Relaxed structures from a DFT study of a vacancy of B in BAs (F-43m)

They can include metastable forms and reference structures, such as a clean host or a free molecule. Learned potentials proposed many of the starting structures, and made any amorphous part.

A periodic cell (108 As and 107 B atoms, net moment 3 μB), relaxed in HSE06:
215
Lattice="0 14.3535 0 -14.3535 0 0 0 0 14.3535" pbc="T T T"
B -9.569 0 0
B -4.784 0 0
B 0 0 0
B -11.962 2.392 0
B -7.177 2.392 0
B -2.392 2.392 0
B -9.569 4.785 0
B -4.784 4.785 0
B 0 4.784 0
B -11.961 7.177 0
B -7.177 7.177 0
B -2.392 7.177 0
B -9.569 9.568 0
B -4.784 9.568 0
B 0 9.569 0
B -11.962 11.961 0
B -7.177 11.961 0
B -2.392 11.961 0
As -13.157 1.195 1.196
As -8.373 1.196 1.196
As -3.588 1.196 1.196
As -10.765 3.588 1.196
As -5.98 3.588 1.196
As -1.196 3.588 1.196
As -13.158 5.981 1.196
As -8.373 5.98 1.196
As -3.588 5.981 1.196
As -10.765 8.373 1.196
As -5.981 8.373 1.196
As -1.196 8.372 1.196
As -13.158 10.765 1.196
As -8.373 10.765 1.196
As -3.588 10.765 1.196
As -10.765 13.157 1.196
As -5.981 13.157 1.196
As -1.197 13.158 1.196
B -11.962 0 2.392
B -7.177 0 2.393
B -2.392 0 2.393
B -9.57 2.393 2.393
B -4.784 2.393 2.393
B -0.001 2.391 2.391
B -11.963 4.786 2.394
B -7.177 4.785 2.392
B -2.392 4.785 2.392
B -9.568 7.177 2.391
B -4.786 7.176 2.391
B 0 7.177 2.394
B -11.962 9.568 2.392
B -7.177 9.568 2.392
B -2.391 9.568 2.394
B -9.57 11.961 2.393
B -4.784 11.96 2.393
B 0.001 11.962 2.391
As -10.765 1.196 3.589
As -5.98 1.196 3.589
As -1.196 1.196 3.589
As -13.156 3.587 3.588
As -8.373 3.588 3.589
As -3.588 3.589 3.589
As -10.764 5.979 3.588
As -5.981 5.981 3.589
As -1.196 5.981 3.59
As -13.158 8.372 3.59
As -8.373 8.373 3.589
As -3.589 8.374 3.588
As -10.766 10.764 3.589
As -5.98 10.765 3.589
As -1.198 10.766 3.588
As -13.158 13.157 3.589
As -8.373 13.157 3.588
As -3.588 13.157 3.589
B -9.569 0 4.785
B -4.784 0 4.785
B 0 0 4.785
B -11.963 2.393 4.786
B -7.177 2.392 4.785
B -2.392 2.392 4.785
B -9.571 4.786 4.786
B -4.785 4.785 4.785
B -0.002 4.787 4.787
B -11.964 7.178 4.787
B -7.177 7.177 4.785
B -2.39 7.175 4.787
B -14.352 9.566 4.787
B -9.569 9.568 4.785
B -4.783 9.568 4.786
B -11.962 11.961 4.785
B -7.177 11.961 4.785
B -2.391 11.96 4.786
As -13.158 1.196 5.981
As -8.373 1.195 5.98
As -3.588 1.196 5.981
As -10.764 3.587 5.979
As -5.981 3.588 5.981
As -1.196 3.589 5.981
As -13.152 5.975 5.975
As -8.373 5.981 5.981
As -3.587 5.981 5.981
As -10.766 8.372 5.981
As -5.98 8.372 5.981
As -1.202 8.378 5.975
As -13.158 10.764 5.981
As -8.373 10.765 5.981
As -3.589 10.766 5.979
As -10.765 13.157 5.981
As -5.981 13.158 5.98
As -1.196 13.157 5.981
B -11.961 0 7.177
B -7.177 0 7.177
B -2.392 0 7.177
B -9.568 2.391 7.178
B -4.786 2.391 7.176
B 0 2.393 7.177
B -11.964 4.787 7.179
B -7.177 4.784 7.177
B -2.39 4.787 7.175
B -9.57 7.177 7.177
B -4.783 7.177 7.177
B -11.964 9.566 7.175
B -7.177 9.569 7.177
B -2.39 9.566 7.179
B -9.568 11.962 7.176
B -4.786 11.963 7.178
B 0 11.96 7.177
As -10.765 1.196 8.373
As -5.981 1.195 8.374
As -1.196 1.196 8.372
As -13.158 3.589 8.373
As -8.373 3.588 8.373
As -3.589 3.587 8.375
As -10.766 5.981 8.373
As -5.98 5.981 8.372
As -1.202 5.975 8.379
As -13.152 8.378 8.379
As -8.373 8.372 8.372
As -3.587 8.372 8.373
As -10.764 10.766 8.375
As -5.981 10.765 8.373
As -1.196 10.764 8.373
As -13.158 13.157 8.372
As -8.373 13.158 8.374
As -3.588 13.157 8.373
B -9.569 0 9.569
B -4.784 0 9.569
B 0 0 9.569
B -11.962 2.392 9.569
B -7.177 2.392 9.569
B -2.391 2.394 9.568
B -14.352 4.787 9.566
B -9.569 4.785 9.569
B -4.783 4.786 9.568
B -11.964 7.175 9.566
B -7.177 7.177 9.569
B -2.39 7.178 9.566
B -9.571 9.568 9.568
B -4.785 9.568 9.569
B -0.002 9.566 9.566
B -11.963 11.96 9.568
B -7.177 11.961 9.569
B -2.392 11.961 9.569
As -13.158 1.196 10.765
As -8.373 1.196 10.765
As -3.588 1.196 10.765
As -10.766 3.589 10.764
As -5.98 3.588 10.765
As -1.198 3.587 10.766
As -13.158 5.981 10.764
As -8.373 5.981 10.765
As -3.589 5.979 10.766
As -10.764 8.374 10.766
As -5.981 8.373 10.765
As -1.196 8.372 10.764
As -13.156 10.766 10.766
As -8.373 10.765 10.765
As -3.588 10.764 10.764
As -10.765 13.157 10.765
As -5.98 13.157 10.765
As -1.196 13.157 10.765
B -11.962 0 11.961
B -7.177 0 11.961
B -2.392 0 11.961
B -9.57 2.393 11.961
B -4.784 2.393 11.961
B 0.001 2.391 11.963
B -11.962 4.785 11.961
B -7.177 4.785 11.961
B -2.391 4.786 11.96
B -9.568 7.176 11.963
B -4.786 7.177 11.963
B 0 7.177 11.96
B -11.963 9.568 11.96
B -7.177 9.568 11.961
B -2.392 9.568 11.961
B -9.57 11.96 11.961
B -4.784 11.961 11.961
B -0.001 11.963 11.963
As -10.765 1.196 13.157
As -5.981 1.196 13.157
As -1.197 1.195 13.158
As -13.158 3.588 13.157
As -8.373 3.588 13.157
As -3.588 3.588 13.157
As -10.765 5.981 13.157
As -5.981 5.98 13.158
As -1.196 5.981 13.157
As -13.158 8.372 13.157
As -8.373 8.373 13.158
As -3.588 8.373 13.157
As -10.765 10.765 13.157
As -5.98 10.765 13.157
As -1.196 10.765 13.157
As -13.157 13.158 13.158
As -8.373 13.157 13.157
As -3.588 13.157 13.157

The perfect supercell (108 As and 108 B atoms), relaxed in HSE06:
216
Lattice="0 14.3535 0 -14.3535 0 0 0 0 14.3535" pbc="T T T"
B -9.569 0 0
B -4.785 0 0
B 0 0 0
B -11.961 2.392 0
B -7.177 2.392 0
B -2.392 2.392 0
B -9.569 4.785 0
B -4.785 4.785 0
B 0 4.785 0
B -11.961 7.177 0
B -7.177 7.177 0
B -2.392 7.177 0
B -9.569 9.569 0
B -4.785 9.569 0
B 0 9.569 0
B -11.961 11.961 0
B -7.177 11.961 0
B -2.392 11.961 0
As -13.157 1.196 1.196
As -8.373 1.196 1.196
As -3.588 1.196 1.196
As -10.765 3.588 1.196
As -5.981 3.588 1.196
As -1.196 3.588 1.196
As -13.157 5.981 1.196
As -8.373 5.981 1.196
As -3.588 5.981 1.196
As -10.765 8.373 1.196
As -5.981 8.373 1.196
As -1.196 8.373 1.196
As -13.157 10.765 1.196
As -8.373 10.765 1.196
As -3.588 10.765 1.196
As -10.765 13.157 1.196
As -5.981 13.157 1.196
As -1.196 13.157 1.196
B -11.961 0 2.392
B -7.177 0 2.392
B -2.392 0 2.392
B -9.569 2.392 2.392
B -4.785 2.392 2.392
B 0 2.392 2.392
B -11.961 4.785 2.392
B -7.177 4.785 2.392
B -2.392 4.785 2.392
B -9.569 7.177 2.392
B -4.785 7.177 2.392
B 0 7.177 2.392
B -11.961 9.569 2.392
B -7.177 9.569 2.392
B -2.392 9.569 2.392
B -9.569 11.961 2.392
B -4.785 11.961 2.392
B 0 11.961 2.392
As -10.765 1.196 3.588
As -5.981 1.196 3.588
As -1.196 1.196 3.588
As -13.157 3.588 3.588
As -8.373 3.588 3.588
As -3.588 3.588 3.588
As -10.765 5.981 3.588
As -5.981 5.981 3.588
As -1.196 5.981 3.588
As -13.157 8.373 3.588
As -8.373 8.373 3.588
As -3.588 8.373 3.588
As -10.765 10.765 3.588
As -5.981 10.765 3.588
As -1.196 10.765 3.588
As -13.157 13.157 3.588
As -8.373 13.157 3.588
As -3.588 13.157 3.588
B -9.569 0 4.785
B -4.785 0 4.785
B 0 0 4.785
B -11.961 2.392 4.785
B -7.177 2.392 4.785
B -2.392 2.392 4.785
B -9.569 4.785 4.785
B -4.785 4.785 4.785
B 0 4.785 4.785
B -11.961 7.177 4.785
B -7.177 7.177 4.785
B -2.392 7.177 4.785
B -9.569 9.569 4.785
B -4.785 9.569 4.785
B 0 9.569 4.785
B -11.961 11.961 4.785
B -7.177 11.961 4.785
B -2.392 11.961 4.785
As -13.157 1.196 5.981
As -8.373 1.196 5.981
As -3.588 1.196 5.981
As -10.765 3.588 5.981
As -5.981 3.588 5.981
As -1.196 3.588 5.981
As -13.157 5.981 5.981
As -8.373 5.981 5.981
As -3.588 5.981 5.981
As -10.765 8.373 5.981
As -5.981 8.373 5.981
As -1.196 8.373 5.981
As -13.157 10.765 5.981
As -8.373 10.765 5.981
As -3.588 10.765 5.981
As -10.765 13.157 5.981
As -5.981 13.157 5.981
As -1.196 13.157 5.981
B -11.961 0 7.177
B -7.177 0 7.177
B -2.392 0 7.177
B -9.569 2.392 7.177
B -4.785 2.392 7.177
B 0 2.392 7.177
B -11.961 4.785 7.177
B -7.177 4.785 7.177
B -2.392 4.785 7.177
B -9.569 7.177 7.177
B -4.785 7.177 7.177
B 0 7.177 7.177
B -11.961 9.569 7.177
B -7.177 9.569 7.177
B -2.392 9.569 7.177
B -9.569 11.961 7.177
B -4.785 11.961 7.177
B 0 11.961 7.177
As -10.765 1.196 8.373
As -5.981 1.196 8.373
As -1.196 1.196 8.373
As -13.157 3.588 8.373
As -8.373 3.588 8.373
As -3.588 3.588 8.373
As -10.765 5.981 8.373
As -5.981 5.981 8.373
As -1.196 5.981 8.373
As -13.157 8.373 8.373
As -8.373 8.373 8.373
As -3.588 8.373 8.373
As -10.765 10.765 8.373
As -5.981 10.765 8.373
As -1.196 10.765 8.373
As -13.157 13.157 8.373
As -8.373 13.157 8.373
As -3.588 13.157 8.373
B -9.569 0 9.569
B -4.785 0 9.569
B 0 0 9.569
B -11.961 2.392 9.569
B -7.177 2.392 9.569
B -2.392 2.392 9.569
B -9.569 4.785 9.569
B -4.785 4.785 9.569
B 0 4.785 9.569
B -11.961 7.177 9.569
B -7.177 7.177 9.569
B -2.392 7.177 9.569
B -9.569 9.569 9.569
B -4.785 9.569 9.569
B 0 9.569 9.569
B -11.961 11.961 9.569
B -7.177 11.961 9.569
B -2.392 11.961 9.569
As -13.157 1.196 10.765
As -8.373 1.196 10.765
As -3.588 1.196 10.765
As -10.765 3.588 10.765
As -5.981 3.588 10.765
As -1.196 3.588 10.765
As -13.157 5.981 10.765
As -8.373 5.981 10.765
As -3.588 5.981 10.765
As -10.765 8.373 10.765
As -5.981 8.373 10.765
As -1.196 8.373 10.765
As -13.157 10.765 10.765
As -8.373 10.765 10.765
As -3.588 10.765 10.765
As -10.765 13.157 10.765
As -5.981 13.157 10.765
As -1.196 13.157 10.765
B -11.961 0 11.961
B -7.177 0 11.961
B -2.392 0 11.961
B -9.569 2.392 11.961
B -4.785 2.392 11.961
B 0 2.392 11.961
B -11.961 4.785 11.961
B -7.177 4.785 11.961
B -2.392 4.785 11.961
B -9.569 7.177 11.961
B -4.785 7.177 11.961
B 0 7.177 11.961
B -11.961 9.569 11.961
B -7.177 9.569 11.961
B -2.392 9.569 11.961
B -9.569 11.961 11.961
B -4.785 11.961 11.961
B 0 11.961 11.961
As -10.765 1.196 13.157
As -5.981 1.196 13.157
As -1.196 1.196 13.157
As -13.157 3.588 13.157
As -8.373 3.588 13.157
As -3.588 3.588 13.157
As -10.765 5.981 13.157
As -5.981 5.981 13.157
As -1.196 5.981 13.157
As -13.157 8.373 13.157
As -8.373 8.373 13.157
As -3.588 8.373 13.157
As -10.765 10.765 13.157
As -5.981 10.765 13.157
As -1.196 10.765 13.157
As -13.157 13.157 13.157
As -8.373 13.157 13.157
As -3.588 13.157 13.157

A periodic cell (108 As and 107 B atoms, charge -3), relaxed in HSE06:
215
Lattice="0 14.3535 0 -14.3535 0 0 0 0 14.3535" pbc="T T T"
B -9.579 0 0
B -4.776 0 0
B -11.97 2.384 0.037
B -7.177 2.39 0
B -9.564 4.789 0.008
B 0 4.775 0
B -11.964 7.176 0
B -7.177 7.176 0
B -2.391 7.176 0
B -4.79 9.563 0.008
B 0 9.578 0
B -7.177 11.963 0
B -2.385 11.969 0.037
As -13.213 1.141 1.142
As -1.142 13.212 1.141
As -8.378 1.194 1.195
As -3.566 1.19 1.19
As -10.767 3.586 1.188
As -5.978 3.586 1.194
As -1.19 3.565 1.19
As -13.159 5.975 1.195
As -8.371 5.983 1.194
As -3.587 5.977 1.194
As -10.767 8.376 1.194
As -5.984 8.37 1.194
As -1.195 8.378 1.195
As -13.164 10.787 1.19
As -8.377 10.767 1.194
As -3.587 10.766 1.188
As -10.788 13.163 1.19
As -5.976 13.159 1.195
B -11.97 0.036 2.385
B -7.177 0 2.391
B -14.318 2.384 2.385
B -9.573 2.392 2.393
B -4.777 2.383 2.383
B -11.961 4.78 2.393
B -7.176 4.783 2.391
B -2.384 4.776 2.383
B -9.571 7.177 2.391
B -4.783 7.176 2.391
B 0 7.176 2.391
B -11.971 9.576 2.383
B -7.178 9.57 2.391
B -2.393 9.573 2.393
B -9.577 11.97 2.383
B -4.781 11.96 2.393
B -0.037 11.969 2.385
B -2.385 14.317 2.385
As -10.767 1.187 3.587
As -5.978 1.194 3.587
As -1.19 1.19 3.566
As -13.167 3.586 3.587
As -8.375 3.585 3.586
As -3.583 3.582 3.582
As -10.768 5.979 3.586
As -5.979 5.978 3.587
As -1.195 5.977 3.587
As -13.16 8.376 3.587
As -8.375 8.375 3.587
As -3.586 8.374 3.586
As -10.772 10.771 3.582
As -5.979 10.768 3.586
As -1.188 10.766 3.587
As -13.164 13.163 3.566
As -8.377 13.159 3.587
As -3.587 13.166 3.587
B -9.564 0.007 4.79
B 0 0 4.776
B -11.961 2.392 4.781
B -7.176 2.39 4.783
B -2.383 2.383 4.777
B -14.346 4.789 4.79
B -9.571 4.783 4.784
B -4.781 4.78 4.781
B -11.963 7.177 4.783
B -7.177 7.176 4.783
B -2.391 7.176 4.783
B -9.573 9.572 4.781
B -4.784 9.57 4.784
B -0.008 9.563 4.79
B -11.971 11.97 4.777
B -7.178 11.962 4.783
B -2.393 11.96 4.781
B -4.79 14.346 4.79
As -13.159 1.194 5.976
As -8.371 1.194 5.984
As -3.587 1.194 5.977
As -10.768 3.585 5.979
As -5.979 3.586 5.979
As -1.195 3.586 5.977
As -13.16 5.983 5.984
As -8.374 5.979 5.98
As -3.587 5.978 5.979
As -10.768 8.375 5.979
As -5.98 8.373 5.98
As -1.194 8.37 5.984
As -13.16 10.767 5.977
As -8.375 10.767 5.979
As -3.586 10.768 5.979
As -10.767 13.159 5.977
As -5.984 13.159 5.984
As -1.195 13.159 5.976
B -11.964 0 7.177
B -7.177 0 7.177
B -2.391 0 7.177
B -9.571 2.39 7.178
B -4.783 2.39 7.176
B 0 2.39 7.177
B -11.963 4.783 7.178
B -7.177 4.783 7.177
B -2.391 4.783 7.176
B -9.571 7.176 7.177
B -4.783 7.176 7.177
B 0 7.176 7.177
B -11.963 9.57 7.176
B -7.177 9.57 7.177
B -2.391 9.57 7.178
B -9.571 11.963 7.176
B -4.783 11.962 7.178
B 0 11.963 7.177
As -10.767 1.194 8.377
As -5.984 1.194 8.37
As -1.195 1.194 8.378
As -13.16 3.586 8.377
As -8.375 3.586 8.375
As -3.586 3.585 8.375
As -10.768 5.978 8.375
As -5.98 5.979 8.374
As -1.194 5.983 8.37
As -13.16 8.37 8.37
As -8.374 8.374 8.374
As -3.587 8.375 8.375
As -10.768 10.768 8.375
As -5.979 10.767 8.375
As -1.195 10.767 8.377
As -13.159 13.159 8.378
As -8.371 13.159 8.37
As -3.587 13.159 8.377
B -4.79 0.007 9.564
B 0 0 9.579
B -11.971 2.383 9.577
B -7.178 2.39 9.571
B -2.393 2.392 9.573
B -9.573 4.78 9.573
B -4.784 4.783 9.571
B -0.008 4.789 9.564
B -11.963 7.176 9.571
B -7.177 7.176 9.571
B -2.391 7.177 9.571
B -14.346 9.563 9.564
B -9.571 9.57 9.571
B -4.781 9.572 9.573
B -11.961 11.961 9.573
B -7.176 11.963 9.571
B -2.384 11.97 9.577
B -9.564 14.346 9.564
As -13.164 1.19 10.788
As -8.377 1.194 10.767
As -3.587 1.187 10.767
As -10.772 3.582 10.772
As -5.979 3.585 10.768
As -1.188 3.586 10.767
As -13.16 5.977 10.767
As -8.375 5.978 10.767
As -3.586 5.979 10.768
As -10.768 8.374 10.768
As -5.979 8.375 10.768
As -1.195 8.376 10.767
As -13.167 10.766 10.767
As -8.375 10.768 10.768
As -3.583 10.771 10.772
As -10.767 13.166 10.767
As -5.978 13.159 10.767
As -1.19 13.163 10.788
B -7.177 0 11.964
B -2.385 0.036 11.97
B -9.577 2.383 11.971
B -4.781 2.392 11.961
B -0.037 2.384 11.97
B -11.971 4.776 11.971
B -7.178 4.783 11.963
B -2.393 4.78 11.961
B -9.571 7.176 11.963
B -4.783 7.177 11.963
B 0 7.176 11.964
B -11.961 9.573 11.961
B -7.176 9.57 11.963
B -2.383 9.576 11.971
B -14.318 11.969 11.97
B -9.573 11.961 11.961
B -4.777 11.97 11.971
B -11.97 14.317 11.97
As -1.142 1.141 13.213
As -10.788 1.19 13.164
As -5.976 1.194 13.159
As -13.164 3.565 13.164
As -8.377 3.586 13.16
As -3.587 3.586 13.166
As -10.767 5.977 13.16
As -5.984 5.983 13.16
As -1.195 5.975 13.159
As -13.159 8.378 13.159
As -8.371 8.37 13.16
As -3.587 8.376 13.16
As -10.767 10.766 13.166
As -5.978 10.767 13.16
As -1.19 10.787 13.164
As -13.213 13.212 13.213
As -8.378 13.159 13.159
As -3.566 13.163 13.164
B -2.385 2.384 14.317
B -4.79 4.789 14.346
B -9.564 9.563 14.346
B -11.97 11.969 14.317

A periodic cell (108 As and 107 B atoms, charge -2, net moment 1 μB), relaxed in HSE06:
215
Lattice="0 14.3535 0 -14.3535 0 0 0 0 14.3535" pbc="T T T"
B -9.569 0.002 0.002
B -11.968 2.385 0.009
B -7.177 2.396 0
B -9.563 4.78 0.043
B 0 4.787 0
B -11.952 7.177 0.005
B -4.79 9.577 0.003
B 0 9.567 0
B -11.965 11.965 0
B -7.177 11.963 0
B -2.389 11.965 0
B 0 14.35 0
As -6.055 8.39 1.12
As -13.164 1.193 1.196
As -8.373 1.2 1.197
As -3.59 1.2 1.193
As -10.768 3.583 1.195
As -5.989 3.606 1.188
As -1.201 3.59 1.192
As -13.154 5.981 1.197
As -8.336 6.027 1.157
As -3.614 5.978 1.175
As -10.75 8.365 1.203
As -1.202 8.369 1.192
As -13.157 10.762 1.197
As -8.379 10.773 1.202
As -3.591 10.767 1.187
As -10.769 13.161 1.198
As -5.982 13.159 1.195
As -1.196 13.157 1.194
B -4.834 7.185 2.342
B -11.966 0.001 2.395
B -7.179 0.002 2.393
B -2.395 0 2.39
B -9.574 2.39 2.397
B -4.794 2.399 2.383
B -0.005 2.394 2.392
B -11.961 4.781 2.396
B -7.22 4.781 2.385
B -2.404 4.793 2.381
B -9.573 7.136 2.396
B -0.002 7.177 2.391
B -11.958 9.562 2.389
B -7.174 9.576 2.385
B -2.402 9.567 2.385
B -9.571 11.969 2.395
B -4.787 11.959 2.39
B -0.003 11.958 2.391
As -10.767 1.195 3.591
As -5.984 1.2 3.587
As -1.2 1.197 3.586
As -13.16 3.589 3.588
As -8.372 3.583 3.59
As -3.597 3.593 3.581
As -10.772 5.984 3.595
As -6.002 5.979 3.562
As -1.203 5.981 3.583
As -13.157 8.369 3.59
As -8.379 8.365 3.572
As -3.616 8.366 3.561
As -10.764 10.762 3.588
As -5.99 10.767 3.585
As -1.202 10.76 3.585
As -13.16 13.154 3.589
As -8.375 13.161 3.592
As -3.592 13.156 3.585
B -9.571 0.001 4.79
B -4.787 0 4.782
B -0.002 0 4.784
B -11.963 2.393 4.787
B -7.186 2.386 4.791
B -2.397 2.395 4.78
B -9.573 4.782 4.784
B -4.796 4.793 4.772
B -0.004 4.786 4.784
B -11.97 7.168 4.794
B -7.181 7.177 4.775
B -2.404 7.179 4.773
B -9.565 9.562 4.781
B -4.792 9.567 4.775
B -0.003 9.566 4.783
B -11.962 11.958 4.785
B -7.177 11.964 4.788
B -2.395 11.959 4.782
As -13.158 1.196 5.981
As -8.373 1.193 5.988
As -3.591 1.197 5.977
As -10.764 3.59 5.983
As -5.985 3.591 5.975
As -1.199 3.589 5.978
As -13.162 5.981 5.986
As -8.374 5.981 5.977
As -3.595 5.981 5.973
As -10.766 8.369 5.981
As -5.985 8.369 5.975
As -1.201 8.37 5.976
As -13.158 10.761 5.981
As -8.373 10.762 5.98
As -3.592 10.76 5.975
As -10.765 13.154 5.983
As -5.983 13.157 5.981
As -1.198 13.155 5.979
B -11.96 0 7.179
B -2.393 -0.001 7.175
B -9.568 2.394 7.182
B -4.786 2.394 7.172
B 0 2.393 7.177
B -11.96 4.786 7.181
B -7.177 4.787 7.177
B -2.394 4.786 7.173
B -9.567 7.177 7.179
B -4.787 7.176 7.175
B 0 7.174 7.177
B -11.959 9.566 7.18
B -7.177 9.566 7.177
B -2.395 9.566 7.174
B -9.568 11.958 7.18
B -4.786 11.958 7.174
B 0 11.959 7.177
B -7.177 14.35 7.177
As -10.763 1.197 8.377
As -5.981 1.193 8.367
As -1.196 1.196 8.373
As -13.154 3.589 8.376
As -8.369 3.591 8.379
As -3.589 3.59 8.371
As -10.759 5.981 8.381
As -5.98 5.981 8.377
As -1.192 5.981 8.369
As -13.152 8.37 8.378
As -8.369 8.369 8.379
As -3.588 8.369 8.374
As -10.761 10.76 8.379
As -5.98 10.762 8.374
As -1.196 10.761 8.373
As -13.156 13.155 8.375
As -8.371 13.157 8.373
As -3.588 13.154 8.371
B -14.351 0 9.57
B -9.566 0 9.572
B -4.783 0 9.564
B -11.956 2.395 9.574
B -7.168 2.386 9.563
B -2.39 2.393 9.567
B -14.349 4.786 9.57
B -9.557 4.793 9.582
B -4.781 4.781 9.57
B -11.95 7.179 9.581
B -7.173 7.177 9.579
B -2.383 7.168 9.56
B -14.351 9.566 9.571
B -9.562 9.567 9.579
B -4.788 9.562 9.573
B -11.958 11.959 9.572
B -7.177 11.965 9.566
B -2.392 11.958 9.569
As -13.153 1.197 10.768
As -8.37 1.2 10.767
As -3.586 1.195 10.763
As -10.757 3.593 10.774
As -5.982 3.583 10.764
As -1.194 3.589 10.766
As -13.15 5.981 10.771
As -8.351 5.979 10.793
As -3.581 5.984 10.759
As -10.738 8.366 10.793
As -5.975 8.365 10.782
As -1.196 8.369 10.765
As -13.151 10.76 10.769
As -8.363 10.767 10.769
As -3.589 10.762 10.766
As -10.762 13.156 10.769
As -5.979 13.161 10.762
As -1.194 13.154 10.765
B -11.958 0 11.964
B -7.175 0.002 11.961
B -2.387 0 11.959
B -14.349 2.394 11.963
B -9.559 2.399 11.972
B -4.78 2.39 11.957
B -11.949 4.793 11.973
B -7.134 4.782 11.97
B -2.392 4.781 11.958
B -4.78 7.136 11.958
B -14.351 7.176 11.964
B -9.52 7.186 12.012
B -11.952 9.567 11.969
B -7.18 9.576 11.969
B -2.396 9.562 11.965
B -14.35 11.958 11.963
B -9.566 11.959 11.964
B -4.782 11.969 11.959
As -10.764 1.2 13.161
As -5.98 1.2 13.157
As -1.189 1.193 13.158
As -13.152 3.59 13.162
As -8.364 3.606 13.166
As -3.585 3.582 13.159
As -10.739 5.979 13.179
As -6.017 6.027 13.198
As -1.2 5.981 13.157
As -13.152 8.369 13.162
As -8.299 8.39 13.235
As -3.604 8.365 13.151
As -10.763 10.768 13.167
As -5.975 10.773 13.152
As -1.197 10.762 13.157
As -13.157 13.157 13.16
As -8.372 13.159 13.159
As -3.585 13.161 13.156
B -2.385 2.385 14.345
B -4.79 4.78 14.311
B -2.402 7.177 14.35
B -4.784 0.002 14.352
B -9.564 9.577 14.351
